Relaxed crystal structures

LiGeN2 (Pna21), relaxed in r2SCAN:
{"group": "Pna2_1", "cell": {"a": 5.422, "b": 6.567, "c": 5.226}, "sites": [["Li", "4a", 0.061, 0.1202, 0.997], ["Ge", "4a", 0.0746, 0.6315, -0.0214], ["N", "4a", 0.0605, 0.605, 0.3346], ["N", "4a", 0.1027, 0.1443, 0.3854]]}

LiGeN2 (Pna21), relaxed in HSE06:
{"group": "Pna2_1", "cell": {"a": 5.441, "b": 6.572, "c": 5.24}, "sites": [["Li", "4a", 0.0554, 0.1176, 0.997], ["Ge", "4a", 0.0747, 0.6346, -0.03], ["N", "4a", 0.0598, 0.6035, 0.3267], ["N", "4a", 0.1047, 0.1443, 0.3792]]}
